Relaxed crystal structures

MgGa2Te4 (P-42m), relaxed in r2SCAN+rVV10:
{"group": "P-42m", "cell": {"a": 5.963, "c": 6.262}, "sites": [["Mg", "1a", 0, 0, 0], ["Ga", "2f", 0.5, 0, 0.5], ["Te", "4n", 0.2722, 0.2722, 0.2463]]}

MgAl2Te4 (P-42m), relaxed in r2SCAN+rVV10:
{"group": "P-42m", "cell": {"a": 5.963, "c": 6.306}, "sites": [["Mg", "1a", 0, 0, 0], ["Al", "2f", 0.5, 0, 0.5], ["Te", "4n", 0.2708, 0.2708, 0.2486]]}

MgIn2Te2Se2 (C2), relaxed in r2SCAN+rVV10:
{"group": "I2", "cell": {"a": 6.068, "b": 11.876, "c": 6.177, "beta": 88.55}, "sites": [["Mg", "2a", 0, 0, 0], ["In", "2a", 0, 0.5097, 0], ["In", "2b", 0.5, 0.2685, 0], ["Te", "4c", 0.2162, 0.1492, 0.275], ["Se", "4c", 0.7387, 0.8794, 0.2443]]}

MgGa2Te2Se2 (C2), relaxed in r2SCAN+rVV10:
{"group": "I2", "cell": {"a": 5.901, "b": 11.137, "c": 6.077, "beta": 88.03}, "sites": [["Mg", "2a", 0, 0, 0], ["Ga", "2a", 0, 0.5105, 0], ["Ga", "2b", 0.5, 0.2709, 0], ["Te", "4c", 0.2389, 0.1514, 0.2766], ["Se", "4c", 0.7382, 0.8791, 0.2707]]}

MgGa2Te4 (Pc), relaxed in r2SCAN+rVV10:
{"group": "Pn", "cell": {"a": 8.659, "b": 7.336, "c": 7.03, "beta": 90.3}, "sites": [["Mg", "2a", 0.25, 0.336, 0], ["Ga", "2a", 0.7529, 0.3259, 0.0036], ["Ga", "2a", 0.0003, 0.8236, 0.003], ["Te", "2a", 0.239, 0.3313, 0.3997], ["Te", "2a", 0.7647, 0.3023, 0.3783], ["Te", "2a", 0.0117, 0.8532, 0.3768], ["Te", "2a", 0.4895, 0.8453, 0.3536]]}

MgInGaTe2Se2 (C2), relaxed in r2SCAN+rVV10:
{"group": "I2", "cell": {"a": 5.913, "b": 11.665, "c": 6.074, "beta": 88.84}, "sites": [["Mg", "2a", 0, 0, 0], ["Ga", "2a", 0, 0.509, 0], ["In", "2b", 0.5, 0.2692, 0], ["Te", "4c", 0.2269, 0.1448, 0.2892], ["Se", "4c", 0.7203, 0.8849, 0.2541]]}

MgInGaTe2Se2 (C2), relaxed in r2SCAN:
{"group": "I2", "cell": {"a": 5.958, "b": 11.776, "c": 6.118, "beta": 88.57}, "sites": [["Mg", "2a", 0, 0, 0], ["Ga", "2a", 0, 0.5083, 0], ["In", "2b", 0.5, 0.2689, 0], ["Te", "4c", 0.2301, 0.1426, 0.287], ["Se", "4c", 0.724, 0.8854, 0.2573]]}

MgInGaTe2Se2 (P1), relaxed in r2SCAN+rVV10:
{"group": "P1", "cell": {"a": 5.991, "b": 5.892, "c": 7.178, "alpha": 66.45, "beta": 66.4, "gamma": 90.21}, "sites": [["Mg", "1a", 0.982, 0.002, 0], ["Ga", "1a", 0.5188, 0.5007, 0.0054], ["In", "1a", 0.7532, 0.2714, 0.5022], ["Te", "1a", 0.1601, 0.1017, 0.2713], ["Te", "1a", 0.3755, 0.8448, 0.7343], ["Se", "1a", 0.6012, 0.6354, 0.2541], ["Se", "1a", 0.8832, 0.4095, 0.7548]]}

MgInGaTe2Se2 (R3m), relaxed in r2SCAN+rVV10:
{"group": "R3m", "cell": {"a": 4.163, "c": 40.778}, "sites": [["Mg", "3a", 0, 0, 0], ["Ga", "3a", 0, 0, 0.2439], ["In", "3a", 0, 0, 0.7603], ["Se", "3a", 0, 0, 0.3008], ["Se", "3a", 0, 0, 0.6989], ["Te", "3a", 0, 0, 0.881], ["Te", "3a", 0, 0, 0.1288]]}
